Relaxed point defects in HfZrSeS5 (Pm)

Each is one defect in a periodic cell, named by the atoms that it adds and removes. Nearby atoms may have rearranged, and its site needn't be the most stable one. Unless it was free, the lattice is the bulk crystal's, which may come from another functional.

Zr in place of one S atom (Hf6S29Se6Zr7, charge +4), relaxed in r2SCAN+rVV10:
48
Lattice="3.9629 0 9.0917 10.2614 0 -0.1079 0 10.9079 0" pbc="T T T"
Hf 0.031 3.795 0.025
Hf 0.037 10.758 0.027
Hf 10.32 7.274 0.112
Hf 5.083 3.693 0.163
Hf 5.115 7.273 0.179
Hf 5.088 10.853 0.165
S 10.22 1.822 1.602
S 9.278 5.426 1.628
S 9.283 9.126 1.629
S 3.883 1.822 1.686
S 1.101 5.405 1.711
S 4.104 5.463 1.748
S 6.188 5.452 1.68
S 4.105 9.087 1.746
S 6.188 9.082 1.684
S 1.105 9.156 1.718
S 5.955 1.814 1.813
Zr 1.747 1.8 3.327
Se 10.474 0.038 4.688
Se 10.48 3.614 4.678
Se 5.477 3.667 4.675
Se 5.443 7.282 4.715
Se 10.512 7.281 4.724
Se 5.474 10.894 4.679
S 2.558 0.05 5.021
S 7.691 0.034 5.023
S 2.561 3.557 5.011
S 7.693 3.593 5.023
S 2.488 7.256 5.048
S 7.668 7.268 4.958
Zr 6.522 1.819 6.489
Zr 6.56 5.474 6.457
Zr 11.649 5.523 6.501
Zr 11.648 9.008 6.504
Zr 6.561 9.07 6.458
Zr 11.626 1.817 6.625
S 3.951 1.82 7.44
S 9.114 5.457 7.407
S 3.964 5.551 7.367
S 3.962 8.999 7.372
S 9.116 9.083 7.408
S 9.071 1.817 7.474
S 6.504 3.646 8.362
S 11.665 3.658 8.369
S 6.536 7.274 8.354
S 11.667 7.268 8.356
S 6.507 10.901 8.362
S 11.663 10.885 8.366

Zr in place of one S atom (Hf6S29Se6Zr7, charge +6), relaxed in r2SCAN+rVV10:
48
Lattice="3.9629 0 9.0917 10.2614 0 -0.1079 0 10.9079 0" pbc="T T T"
Hf 10.279 7.201 0.145
Hf 5.248 0.011 0.244
Hf 5.168 3.703 0.2
Hf 10.273 3.764 0.213
Hf 5.174 7.276 0.183
Hf 10.204 10.897 0.718
S 4.176 1.805 1.717
S 6.274 1.859 1.651
S 6.247 5.483 1.694
S 9.25 5.476 1.727
S 6.292 9.109 1.666
S 4.194 9.166 1.75
S 1.094 5.476 1.792
S 4.156 5.486 1.757
S 1.13 8.948 1.824
S 1.096 1.942 1.865
S 9.239 1.985 1.875
S 9.272 8.914 1.891
Se 5.558 0.092 4.481
Se 10.534 3.751 4.592
S 2.388 0.1 4.708
Se 5.45 3.661 4.741
Se 10.471 7.211 4.663
Se 5.483 7.262 4.693
Se 10.399 10.88 4.651
S 7.706 3.779 4.916
S 2.448 7.216 4.948
S 7.697 7.227 4.991
S 2.518 3.638 5.071
S 7.696 10.85 5.115
Zr 11.399 1.969 6.322
Zr 11.582 8.974 6.316
Zr 6.797 2.001 6.415
Zr 6.548 5.474 6.527
Zr 11.663 5.464 6.459
Zr 6.605 8.96 6.467
Zr 3.956 0.034 6.639
S 3.965 8.693 7.204
S 9.115 5.466 7.441
S 9.113 1.824 7.459
S 3.978 5.408 7.48
S 9.12 9.174 7.459
S 12.203 0.184 8.116
S 5.893 0.257 8.202
S 11.75 3.587 8.289
S 11.688 7.344 8.303
S 6.466 3.608 8.366
S 6.542 7.323 8.408

Zr in place of one S atom (Hf6S29Se6Zr7, charge -2), loosely relaxed in r2SCAN+rVV10:
48
Lattice="3.9629 0 9.0917 10.2614 0 -0.1079 0 10.9079 0" pbc="T T T"
Hf 10.27 3.601 0.143
Hf 10.27 7.308 0.147
Hf 10.158 -0.001 0.208
Hf 5.262 3.562 0.212
Hf 5.265 7.349 0.212
Hf 5.387 0 0.324
S 8.862 1.851 1.541
S 8.861 9.058 1.541
S 6.723 1.847 1.564
S 6.722 9.063 1.569
S 1.115 1.819 1.73
S 9.266 5.449 1.7
S 6.349 5.457 1.667
S 1.117 9.091 1.73
S 4.179 1.736 1.79
S 1.079 5.454 1.753
S 4.281 5.455 1.775
S 4.176 9.171 1.788
Zr 2.492 0.003 2.666
Se 10.501 0.007 4.623
Se 10.629 3.638 4.652
Se 10.62 7.28 4.653
Se 5.545 3.564 4.799
Se 5.538 7.344 4.808
S 7.019 0.003 5.022
S 2.612 3.682 4.963
S 2.602 7.22 4.956
S 7.756 3.629 5.102
S 7.75 7.279 5.101
Se 3.408 10.895 5.107
Zr 11.837 1.738 6.24
Zr 11.833 9.171 6.239
Zr 11.736 5.456 6.429
Zr 6.655 1.797 6.628
Zr 6.622 5.454 6.592
Zr 6.648 9.114 6.628
S 4.069 1.827 7.517
S 9.188 1.765 7.452
S 4.034 5.456 7.516
S 9.184 5.453 7.498
S 4.067 9.076 7.519
S 9.186 9.144 7.452
S 11.755 0.001 8.167
S 11.732 3.6 8.195
S 11.729 7.314 8.196
S 6.589 0.002 8.494
S 6.614 3.666 8.474
S 6.616 7.243 8.473

Zr in place of one S atom (Hf6S29Se6Zr7, charge -4), loosely relaxed in r2SCAN+rVV10:
48
Lattice="3.9629 0 9.0917 10.2614 0 -0.1079 0 10.9079 0" pbc="T T T"
Hf 10.237 3.718 -0.053
Hf 10.251 7.277 0.042
Hf 10.245 10.837 -0.043
Hf 5.161 7.271 0.087
Hf 5.122 0.14 0.369
Hf 5.122 3.493 0.364
S 6.539 1.818 1.545
S 10.116 1.826 1.599
S 9.238 5.448 1.61
S 9.245 9.105 1.62
S 3.569 1.806 1.727
S 1.053 5.424 1.684
S 6.203 5.476 1.699
S 1.059 9.108 1.69
S 6.211 9.066 1.69
S 4.128 5.489 1.759
S 4.136 9.039 1.766
Zr 1.753 1.821 3.495
Se 10.359 0.082 4.716
Se 10.352 3.555 4.727
Se 5.456 7.275 4.728
Se 10.52 7.273 4.68
Se 5.262 3.64 4.84
Se 5.263 10.905 4.834
S 2.805 0.038 5.009
S 2.8 3.602 5.012
S 7.662 3.642 4.999
S 2.486 7.271 4.994
S 7.684 7.272 5.021
S 7.662 10.902 5.006
Zr 11.686 5.297 6.329
Zr 11.685 9.252 6.331
Zr 6.515 1.817 6.409
Zr 11.707 1.823 6.427
Zr 6.553 5.385 6.467
Zr 6.548 9.159 6.466
S 3.98 1.817 7.438
S 3.986 5.511 7.388
S 3.978 9.025 7.395
S 9.061 1.812 7.528
S 9.097 5.352 7.499
S 9.099 9.188 7.498
S 11.662 7.272 8.189
S 11.698 3.66 8.329
S 6.531 7.277 8.344
S 11.707 10.891 8.327
S 6.482 0.027 8.381
S 6.486 3.613 8.381

Zr in place of one S atom (Hf6S29Se6Zr7, charge +3, atomic moments summing to 0.6 μB), loosely relaxed in r2SCAN+rVV10:
48
Lattice="3.9629 0 9.0917 10.2614 0 -0.1079 0 10.9079 0" pbc="T T T"
Hf 10.265 3.765 -0.069
Hf 10.269 10.789 -0.065
Hf 10.306 7.274 0.115
Hf 5.091 3.674 0.161
Hf 5.12 7.272 0.18
Hf 5.095 10.872 0.161
S 10.206 1.824 1.609
S 9.267 5.425 1.63
S 9.271 9.126 1.632
S 3.906 1.821 1.704
S 1.087 5.403 1.707
S 6.187 5.446 1.678
S 4.105 5.459 1.744
S 4.105 9.092 1.741
S 6.187 9.088 1.681
S 1.09 9.151 1.712
S 5.999 1.814 1.784
Zr 1.784 1.809 3.363
Se 5.471 3.665 4.68
Se 10.499 3.651 4.653
Se 5.435 7.275 4.739
Se 5.471 10.892 4.687
Se 10.497 10.891 4.653
Se 10.522 7.274 4.75
S 7.688 0.028 5.015
S 2.555 3.641 5.005
S 7.688 3.605 5.012
S 7.661 7.267 4.973
S 2.554 10.884 5.003
S 2.483 7.265 5.079
Zr 6.526 1.822 6.485
Zr 11.646 1.815 6.491
Zr 6.556 5.462 6.472
Zr 11.653 5.495 6.523
Zr 11.651 9.047 6.524
Zr 6.557 9.081 6.471
S 3.949 1.819 7.413
S 9.078 1.817 7.448
S 3.968 5.542 7.387
S 9.11 5.452 7.418
S 3.966 9.009 7.391
S 9.111 9.089 7.418
S 6.502 0.005 8.365
S 11.662 0.019 8.366
S 6.501 3.634 8.368
S 11.661 3.614 8.364
S 6.534 7.273 8.359
S 11.664 7.27 8.364

Zr in place of one S atom (Hf6S29Se6Zr7, charge +1, atomic moments summing to 0.7 μB), loosely relaxed in r2SCAN+rVV10:
48
Lattice="3.9629 0 9.0917 10.2614 0 -0.1079 0 10.9079 0" pbc="T T T"
Hf 10.24 10.813 -0.051
Hf 10.24 3.742 -0.042
Hf 10.275 7.284 0.101
Hf 5.077 3.642 0.179
Hf 5.132 7.28 0.151
Hf 5.085 10.892 0.178
S 10.265 1.816 1.595
S 9.243 5.434 1.63
S 9.251 9.126 1.636
S 3.874 1.782 1.748
S 6.08 1.82 1.708
S 1.062 5.427 1.702
S 6.18 5.45 1.673
S 4.1 5.469 1.735
S 1.067 9.144 1.711
S 4.099 9.063 1.737
S 6.178 9.092 1.688
Zr 1.855 1.703 3.458
Se 10.537 3.675 4.627
Se 5.471 3.668 4.694
Se 5.437 7.279 4.723
Se 10.532 7.264 4.721
Se 10.401 10.893 4.688
Se 5.346 10.896 4.786
S 7.67 0.011 4.983
S 7.688 3.619 5.02
S 2.561 3.663 4.998
S 7.663 7.266 4.975
S 2.486 7.26 5.056
S 2.75 10.876 5.057
Zr 11.669 1.786 6.434
Zr 11.667 9.141 6.434
Zr 6.526 1.795 6.471
Zr 6.558 5.475 6.485
Zr 11.658 5.483 6.524
Zr 6.554 9.102 6.46
S 3.958 1.835 7.421
S 9.064 1.812 7.449
S 9.106 5.438 7.425
S 3.972 5.53 7.399
S 3.974 9.014 7.405
S 9.106 9.107 7.421
S 11.66 7.3 8.326
S 6.495 0.002 8.373
S 11.664 0.026 8.367
S 6.496 3.636 8.365
S 11.657 3.594 8.358
S 6.531 7.282 8.36

Zr in place of one S atom (Hf6S29Se6Zr7, charge +5, atomic moments summing to 0.7 μB), loosely relaxed in r2SCAN+rVV10:
48
Lattice="3.9629 0 9.0917 10.2614 0 -0.1079 0 10.9079 0" pbc="T T T"
Hf 5.256 0.017 0.206
Hf 5.168 3.697 0.188
Hf 10.277 3.753 0.224
Hf 10.284 7.201 0.162
Hf 5.169 7.283 0.171
Hf 10.277 10.848 0.594
S 4.159 1.803 1.675
S 6.253 1.857 1.668
S 4.151 5.481 1.741
S 6.24 5.483 1.687
S 9.26 5.458 1.746
S 6.276 9.114 1.665
S 4.181 9.174 1.71
S 1.096 1.908 1.84
S 9.248 1.917 1.791
S 1.103 5.46 1.802
S 9.273 8.927 1.847
S 1.126 8.933 1.857
Se 5.474 0.055 4.535
Se 10.553 3.738 4.599
S 2.43 0.041 4.722
Se 5.443 3.653 4.734
Se 10.497 7.24 4.684
Se 5.462 7.287 4.714
Se 10.436 10.878 4.668
S 7.696 3.788 4.913
S 2.475 7.239 4.991
S 7.683 7.258 4.996
S 7.66 10.868 5.021
S 2.528 3.609 5.092
Zr 11.396 1.923 6.337
Zr 6.792 1.967 6.393
Zr 11.607 9.005 6.36
Zr 6.541 5.486 6.517
Zr 11.669 5.465 6.458
Zr 6.587 9.012 6.474
Zr 3.929 0.168 6.713
S 3.968 8.795 7.321
S 9.108 1.827 7.435
S 9.113 5.464 7.432
S 9.118 9.17 7.441
S 3.976 5.413 7.489
S 6.033 0.229 8.215
S 12.095 0.167 8.174
S 6.457 3.61 8.343
S 11.749 3.591 8.289
S 11.682 7.327 8.317
S 6.543 7.323 8.4

Zr in place of one S atom (Hf6S29Se6Zr7, charge -1, atomic moments summing to 0.7 μB), loosely relaxed in r2SCAN+rVV10:
48
Lattice="3.9629 0 9.0917 10.2614 0 -0.1079 0 10.9079 0" pbc="T T T"
Hf 10.285 3.612 0.124
Hf 10.285 7.296 0.127
Hf 10.155 -0.001 0.218
Hf 5.302 3.591 0.209
Hf 5.303 7.32 0.209
Hf 5.457 0 0.329
S 8.89 1.863 1.542
S 8.891 9.046 1.542
S 6.768 1.863 1.577
S 6.767 9.047 1.579
S 1.145 1.837 1.722
S 6.364 5.455 1.7
S 9.275 5.454 1.679
S 1.145 9.072 1.719
S 4.253 1.787 1.767
S 1.087 5.451 1.751
S 4.293 5.457 1.763
S 4.251 9.122 1.77
Zr 2.615 0.002 2.339
Se 10.485 0.004 4.745
Se 10.614 3.635 4.658
Se 10.609 7.28 4.658
Se 5.536 3.569 4.82
Se 5.531 7.337 4.827
S 6.705 0 5.048
S 2.597 3.663 4.974
S 2.591 7.242 4.969
Se 3.079 10.904 4.973
S 7.75 3.608 5.103
S 7.746 7.301 5.101
Zr 11.783 1.799 6.328
Zr 11.782 9.112 6.327
Zr 11.738 5.455 6.404
Zr 6.628 5.453 6.582
Zr 6.649 1.824 6.658
Zr 6.644 9.083 6.661
S 4.068 1.797 7.501
S 9.201 1.758 7.463
S 4.045 5.455 7.496
S 9.196 5.453 7.48
S 4.068 9.109 7.503
S 9.199 9.15 7.464
S 11.768 0.001 8.197
S 11.744 3.637 8.22
S 11.742 7.275 8.22
S 6.623 0.001 8.549
S 6.627 3.678 8.48
S 6.628 7.229 8.481

Zr in place of one S atom (Hf6S29Se6Zr7, charge -3, atomic moments summing to 0.6 μB), loosely relaxed in r2SCAN+rVV10:
48
Lattice="3.9629 0 9.0917 10.2614 0 -0.1079 0 10.9079 0" pbc="T T T"
Hf 10.247 3.717 -0.048
Hf 10.259 7.275 0.045
Hf 10.248 10.839 -0.044
Hf 5.156 7.27 0.093
Hf 5.112 0.128 0.355
Hf 5.114 3.505 0.351
S 6.51 1.817 1.534
S 10.108 1.822 1.607
S 9.239 5.448 1.609
S 9.243 9.101 1.612
S 3.58 1.81 1.744
S 1.056 5.424 1.686
S 6.205 5.471 1.695
S 1.059 9.12 1.686
S 6.209 9.068 1.687
S 4.13 5.49 1.757
S 4.135 9.042 1.762
Zr 1.767 1.815 3.485
Se 10.35 0.088 4.738
Se 10.349 3.545 4.741
Se 5.462 7.273 4.724
Se 10.515 7.274 4.656
Se 5.277 0.001 4.836
Se 5.274 3.641 4.842
S 2.81 0.058 5.037
S 2.804 3.577 5.041
S 7.662 3.644 5.003
S 2.49 7.27 4.966
S 7.685 7.272 5.025
S 7.661 10.902 5.009
Zr 11.677 5.344 6.327
Zr 11.679 9.203 6.327
Zr 6.518 1.821 6.41
Zr 11.69 1.818 6.455
Zr 6.554 5.391 6.466
Zr 6.55 9.155 6.464
S 3.979 1.819 7.446
S 3.978 5.517 7.389
S 3.975 9.024 7.393
S 9.057 1.814 7.523
S 9.104 5.36 7.489
S 9.105 9.18 7.49
S 11.662 7.271 8.197
S 11.702 3.659 8.311
S 6.532 7.276 8.344
S 11.706 10.885 8.31
S 6.484 0.024 8.384
S 6.487 3.619 8.384

Se in place of one Hf atom (Hf5S30Se7Zr6, charge +2), loosely relaxed in r2SCAN+rVV10:
48
Lattice="3.9629 0 9.0917 10.2614 0 -0.1079 0 10.9079 0" pbc="T T T"
Hf 10.301 3.682 0.017
Hf 10.293 7.244 -0.009
Hf 5.163 3.636 0.17
Hf 5.159 7.278 0.169
Hf 5.073 0.009 0.266
S 6.226 1.823 1.707
S 9.432 1.997 1.691
S 4.124 5.458 1.709
S 6.204 5.455 1.706
S 9.279 5.473 1.689
S 9.418 8.871 1.723
S 6.215 9.089 1.707
S 4.142 1.85 1.778
S 4.131 9.072 1.767
S 1.15 2.38 1.922
S 1.042 5.475 1.882
S 1.13 8.515 1.927
Se 10.533 0.001 4.633
Se 5.478 0.002 4.744
Se 10.497 3.674 4.738
Se 10.5 7.227 4.73
Se 5.408 3.619 4.786
Se 5.412 7.304 4.769
S 2.499 0.001 5.008
S 7.641 3.636 4.978
S 2.48 3.659 5.029
S 2.48 7.236 5.033
S 7.643 7.284 4.98
S 7.701 10.907 4.985
Zr 11.619 1.847 6.369
Zr 11.624 9.061 6.368
Zr 6.607 1.797 6.502
Zr 11.65 5.448 6.487
Zr 6.558 5.464 6.485
Zr 6.603 9.115 6.503
S 3.967 1.776 7.373
S 9.134 1.785 7.446
S 3.984 5.451 7.398
S 9.114 5.455 7.433
S 3.97 9.147 7.365
S 9.137 9.129 7.448
S 11.691 3.605 8.321
S 11.684 7.303 8.316
S 11.69 10.906 8.255
S 6.534 0.004 8.397
S 6.543 3.642 8.354
S 6.538 7.278 8.356
Se 13.996 0.02 8.727

Se in place of one Hf atom (Hf5S30Se7Zr6, charge +4), loosely relaxed in r2SCAN+rVV10:
48
Lattice="3.9629 0 9.0917 10.2614 0 -0.1079 0 10.9079 0" pbc="T T T"
Hf 0.082 3.632 0.014
Hf 10.304 7.192 0.073
Hf 5.16 3.64 0.166
Hf 5.162 7.287 0.215
Hf 5.117 0.001 0.253
S 9.342 8.991 1.557
S 6.228 1.834 1.694
S 9.329 5.33 1.689
S 6.214 5.441 1.711
S 4.135 5.454 1.715
S 4.11 9.089 1.748
S 6.193 9.097 1.745
S 4.151 1.842 1.752
S 9.519 2.17 1.82
S 1.084 5.2 1.911
S 1.186 2.583 1.999
S 11.149 8.515 2.297
Se 10.577 7.378 4.293
Se 10.497 0.04 4.63
Se 5.471 0.016 4.71
Se 5.407 3.681 4.756
Se 10.498 3.776 4.831
Se 5.37 7.312 4.78
S 7.641 3.679 4.942
S 7.589 7.288 4.919
S 2.471 10.845 4.974
S 7.693 10.901 4.955
S 2.479 3.642 5.089
S 2.39 7.148 5.104
Zr 6.617 1.829 6.426
Zr 11.609 1.783 6.363
Zr 11.596 9.084 6.382
Zr 6.55 5.481 6.475
Zr 6.592 9.112 6.465
Zr 11.651 5.293 6.702
S 3.984 1.748 7.262
S 3.982 9.103 7.347
S 9.128 1.789 7.434
S 3.978 5.502 7.411
S 9.123 5.52 7.402
S 9.132 9.098 7.43
S 6.517 0.027 8.342
S 6.557 3.646 8.32
S 11.742 10.881 8.259
S 11.719 3.489 8.389
S 6.492 7.31 8.426
S 11.698 7.297 8.351
Se 3.921 0.002 8.723

Se in place of one Hf atom (Hf5S30Se7Zr6, charge -2), loosely relaxed in r2SCAN+rVV10:
48
Lattice="3.9629 0 9.0917 10.2614 0 -0.1079 0 10.9079 0" pbc="T T T"
Hf 5.114 3.632 0.141
Hf 10.153 3.613 0.067
Hf 5.193 7.286 0.142
Hf 5.153 10.907 0.051
Se 10.286 0.01 0.249
Hf 0.16 7.296 0.161
S 4.039 1.816 1.629
S 6.3 9.098 1.6
S 10.859 1.691 1.691
S 6.139 1.797 1.672
S 1.054 5.207 1.719
S 6.215 5.426 1.673
S 4.132 5.488 1.71
S 9.315 5.716 1.66
S 4.199 9.115 1.706
S 9.77 9.236 1.715
S 9.001 2.495 1.988
S 1.383 8.432 2.002
Se 5.413 0 4.736
Se 10.543 0.005 4.677
Se 5.415 3.633 4.711
Se 10.566 3.685 4.722
Se 5.409 7.257 4.714
Se 10.545 7.269 4.749
S 7.652 10.898 4.903
S 2.511 0.001 5.038
S 7.644 3.643 4.997
S 7.637 7.238 4.971
S 2.534 3.652 5.055
S 2.515 7.278 5.063
Zr 6.549 1.801 6.493
Zr 11.673 1.809 6.453
Zr 6.529 5.433 6.492
Zr 11.687 5.473 6.469
Zr 6.549 9.098 6.484
Zr 11.667 9.107 6.469
S 9.106 1.901 7.357
S 9.109 5.455 7.407
S 9.11 9.005 7.355
S 3.978 1.842 7.455
S 3.985 5.451 7.452
S 3.994 9.073 7.456
S 11.479 0.017 8.202
S 6.729 10.895 8.233
S 11.625 3.658 8.311
S 6.595 7.245 8.339
S 11.7 7.294 8.341
S 6.519 3.619 8.37

Se in place of one Hf atom (Hf5S30Se7Zr6, charge +3, atomic moments summing to 0.6 μB), loosely relaxed in r2SCAN+rVV10:
48
Lattice="3.9629 0 9.0917 10.2614 0 -0.1079 0 10.9079 0" pbc="T T T"
Hf 10.292 7.219 0.01
Hf 0.037 3.685 0.076
Hf 5.164 3.638 0.175
Hf 5.159 7.273 0.184
Hf 5.087 0.002 0.275
S 6.224 1.824 1.717
S 9.437 2.057 1.732
S 6.197 5.449 1.723
S 9.26 5.43 1.676
S 4.117 5.455 1.712
S 9.407 8.935 1.68
S 6.212 9.08 1.727
S 4.144 1.847 1.771
S 4.13 9.07 1.769
S 1.021 5.402 1.896
S 1.113 2.454 1.984
S 1.069 8.509 2.036
Se 10.527 -0.001 4.622
Se 5.487 0.006 4.735
Se 10.508 7.226 4.712
Se 5.41 3.639 4.791
Se 10.489 3.684 4.757
Se 5.42 7.308 4.774
S 7.642 3.642 4.968
S 2.474 3.66 5.029
S 2.485 7.23 5.043
S 7.65 7.279 4.973
S 2.494 10.902 4.998
S 7.709 10.903 4.978
Zr 11.613 1.838 6.363
Zr 11.617 9.065 6.365
Zr 6.615 1.797 6.483
Zr 11.644 5.442 6.497
Zr 6.563 5.466 6.492
Zr 6.615 9.114 6.494
S 3.976 1.779 7.318
S 3.981 9.128 7.338
S 9.135 1.783 7.45
S 3.98 5.469 7.391
S 9.112 5.459 7.436
S 9.142 9.123 7.455
S 11.724 10.905 8.248
S 11.699 3.595 8.318
S 11.694 7.297 8.324
S 6.53 0.009 8.391
S 6.537 3.634 8.354
S 6.524 7.286 8.378
Se 14.069 0 8.632

Se in place of one Hf atom (Hf5S30Se7Zr6, charge +1, atomic moments summing to 0.7 μB), loosely relaxed in r2SCAN+rVV10:
48
Lattice="3.9629 0 9.0917 10.2614 0 -0.1079 0 10.9079 0" pbc="T T T"
Hf 10.307 3.675 0.093
Hf 10.306 7.261 0.056
Hf 5.072 0.003 0.241
Hf 5.165 3.635 0.168
Hf 5.17 7.276 0.163
S 9.363 1.778 1.577
S 9.379 9.126 1.602
S 6.207 1.821 1.72
S 1.109 5.482 1.723
S 4.161 5.46 1.741
S 6.241 5.451 1.674
S 9.307 5.477 1.7
S 4.126 9.076 1.749
S 6.21 9.082 1.719
S 4.119 1.838 1.753
S 1.082 2.175 1.903
S 1.089 8.74 1.907
Se 10.548 0 4.641
Se 10.518 3.668 4.718
Se 10.527 7.243 4.694
Se 5.46 0.011 4.761
Se 5.417 3.61 4.78
Se 5.431 7.29 4.766
S 2.516 0.002 5.005
S 7.687 0.002 4.996
S 7.647 3.618 4.998
S 2.498 3.661 5.021
S 2.506 7.236 5.018
S 7.657 7.281 5.005
Zr 11.655 1.849 6.373
Zr 11.668 9.055 6.363
Zr 6.587 1.788 6.538
Zr 6.562 5.45 6.503
Zr 11.666 5.454 6.474
Zr 6.586 9.12 6.524
S 3.96 1.819 7.413
S 9.145 1.792 7.442
S 3.99 5.449 7.437
S 9.12 5.453 7.426
S 3.966 9.101 7.401
S 9.152 9.116 7.436
S 11.626 10.897 8.247
S 11.686 3.614 8.315
S 11.684 7.297 8.31
S 6.556 3.636 8.375
S 6.556 7.277 8.367
S 6.571 10.903 8.406
Se 13.836 0.042 8.899

Se in place of one Hf atom (Hf5S30Se7Zr6, charge -1, atomic moments summing to 0.7 μB), relaxed in r2SCAN+rVV10:
48
Lattice="3.9629 0 9.0917 10.2614 0 -0.1079 0 10.9079 0" pbc="T T T"
Se 10.287 0.007 -0.026
Hf 5.155 0.002 0.123
Hf 10.199 3.635 0.102
Hf 5.134 3.631 0.153
Hf 0.112 7.282 0.197
Hf 5.175 7.281 0.151
S 6.261 9.076 1.649
S 9.589 9.249 1.623
S 0.764 1.676 1.699
S 4.086 1.834 1.685
S 6.184 1.798 1.681
S 1.069 5.272 1.742
S 6.218 5.425 1.678
S 4.136 5.486 1.717
S 9.297 5.658 1.681
S 4.163 9.116 1.715
S 9.122 2.338 1.956
S 1.258 8.603 1.973
Se 5.431 0.006 4.734
Se 10.543 0.004 4.66
Se 5.425 3.639 4.726
Se 10.571 3.664 4.712
Se 5.403 7.269 4.744
Se 10.529 7.259 4.737
S 7.665 10.9 4.943
S 7.655 3.648 4.996
S 7.634 7.249 4.981
S 2.508 10.904 5.039
S 2.538 3.642 5.072
S 2.501 7.27 5.052
Zr 11.662 1.806 6.442
Zr 11.649 9.1 6.447
Zr 6.566 1.813 6.487
Zr 6.533 5.443 6.506
Zr 11.68 5.46 6.474
Zr 6.555 9.098 6.484
S 3.985 1.842 7.429
S 9.111 1.859 7.385
S 9.108 5.452 7.415
S 9.106 9.049 7.385
S 3.979 9.069 7.424
S 3.982 5.454 7.463
S 11.536 0.008 8.248
S 11.645 3.636 8.319
S 11.687 7.293 8.333
S 6.677 10.906 8.288
S 6.528 3.621 8.375
S 6.573 7.265 8.357

Se in place of one Zr atom (Hf6S30Se7Zr5, charge +2), loosely relaxed in r2SCAN+rVV10:
48
Lattice="3.9629 0 9.0917 10.2614 0 -0.1079 0 10.9079 0" pbc="T T T"
Hf 5.103 0.026 0.149
Hf 0.072 7.277 0.147
Hf 5.109 3.608 0.152
Hf 10.362 3.663 0.158
Hf 5.151 7.272 0.166
Hf 10.367 10.884 0.16
S 9.312 5.496 1.631
S 9.318 9.066 1.644
S 4.107 1.819 1.735
S 6.185 1.809 1.685
S 9.341 1.823 1.726
S 4.143 5.449 1.714
S 6.224 5.421 1.669
S 1.135 5.491 1.704
S 1.143 9.052 1.691
S 4.15 9.097 1.727
S 6.23 9.114 1.656
S 1.161 1.819 1.753
Se 10.608 7.251 4.525
Se 10.508 10.392 4.549
Se 10.511 4.193 4.552
Se 5.405 3.658 4.736
Se 5.453 7.274 4.721
Se 5.395 10.877 4.731
S 7.638 3.654 4.887
S 7.636 10.879 4.874
S 2.357 3.749 4.998
S 2.506 7.26 5.048
S 7.678 7.27 4.97
S 2.359 10.837 5.037
Zr 6.615 1.808 6.366
Zr 6.559 5.449 6.461
Zr 6.557 9.097 6.459
Zr 11.677 9.069 6.544
Zr 11.688 5.458 6.573
Se 11.934 1.797 6.911
S 9.139 1.817 7.387
S 9.138 5.448 7.423
S 3.988 9.124 7.449
S 9.134 9.092 7.419
S 3.978 1.823 7.514
S 3.995 5.425 7.452
S 6.543 0.031 8.322
S 6.541 3.6 8.316
S 6.561 7.272 8.33
S 11.721 0.053 8.422
S 11.72 3.571 8.43
S 11.691 7.277 8.381

Se in place of one Zr atom (Hf6S30Se7Zr5, charge +4), loosely relaxed in r2SCAN+rVV10:
48
Lattice="3.9629 0 9.0917 10.2614 0 -0.1079 0 10.9079 0" pbc="T T T"
Hf 0.077 7.283 0.132
Hf 5.098 0.017 0.187
Hf 5.103 3.615 0.178
Hf 10.373 3.654 0.159
Hf 5.154 7.264 0.16
Hf 10.375 10.902 0.17
S 9.296 5.506 1.601
S 9.304 9.052 1.612
S 4.102 1.827 1.747
S 6.183 1.8 1.702
S 9.347 1.827 1.742
S 6.215 5.416 1.686
S 1.122 5.485 1.726
S 4.136 5.47 1.721
S 1.134 9.054 1.695
S 4.137 9.087 1.728
S 6.217 9.076 1.68
S 1.168 1.826 1.764
Se 10.583 4.236 4.424
Se 10.521 10.256 4.434
Se 10.627 7.277 4.492
Se 5.423 3.698 4.722
Se 5.487 7.303 4.69
Se 5.432 10.884 4.732
S 7.641 3.671 4.88
S 7.644 10.886 4.911
S 2.357 3.736 4.974
S 2.52 7.279 5.042
S 7.694 7.265 4.97
S 2.274 10.822 4.975
Zr 6.611 1.817 6.378
Zr 6.574 5.437 6.48
Zr 11.69 5.481 6.548
Zr 6.568 9.075 6.489
Zr 11.67 9.046 6.559
Se 11.843 1.81 7.033
S 9.147 1.812 7.398
S 3.993 5.441 7.431
S 9.152 5.429 7.409
S 3.98 9.149 7.438
S 9.139 9.109 7.416
S 3.946 1.823 7.516
S 6.548 0.034 8.329
S 6.546 3.597 8.328
S 6.57 7.26 8.348
S 11.698 7.264 8.383
S 11.711 0.051 8.47
S 11.713 3.579 8.462

Se in place of one Zr atom (Hf6S30Se7Zr5, charge -2), loosely relaxed in r2SCAN+rVV10:
48
Lattice="3.9629 0 9.0917 10.2614 0 -0.1079 0 10.9079 0" pbc="T T T"
Hf 10.275 7.275 0.018
Hf 5.129 0.022 0.146
Hf 5.131 3.612 0.143
Hf 5.165 7.271 0.126
Hf 0.099 0.002 0.214
Hf 0.104 3.633 0.21
S 9.308 1.82 1.634
S 9.283 5.463 1.623
S 9.275 9.074 1.632
S 6.194 1.814 1.7
S 6.243 5.448 1.652
S 1.093 5.506 1.692
S 4.164 5.472 1.726
S 1.087 9.028 1.691
S 4.157 9.072 1.727
S 6.236 9.085 1.656
S 1.12 1.816 1.827
S 4.115 1.82 1.757
Se 10.452 3.886 4.497
Se 10.436 10.674 4.501
Se 10.492 7.278 4.734
Se 5.379 0.003 4.801
Se 5.385 3.636 4.8
Se 5.408 7.27 4.751
S 7.653 0.011 4.979
S 7.654 3.609 4.973
S 2.463 7.266 5.011
S 7.638 7.259 4.977
S 2.326 0.122 5.078
S 2.335 3.517 5.081
Zr 11.621 5.414 6.401
Zr 11.622 9.133 6.399
Zr 6.546 5.432 6.496
Zr 6.546 9.102 6.491
Zr 6.598 1.817 6.557
Se 11.959 1.825 6.66
S 3.973 5.429 7.434
S 9.106 5.443 7.413
S 3.97 9.109 7.431
S 9.102 9.098 7.415
S 9.002 1.815 7.504
S 4.307 1.815 7.619
S 11.691 0.029 8.309
S 11.693 3.606 8.308
S 11.663 7.274 8.275
S 6.577 3.724 8.415
S 6.547 7.27 8.35
S 6.567 10.812 8.412
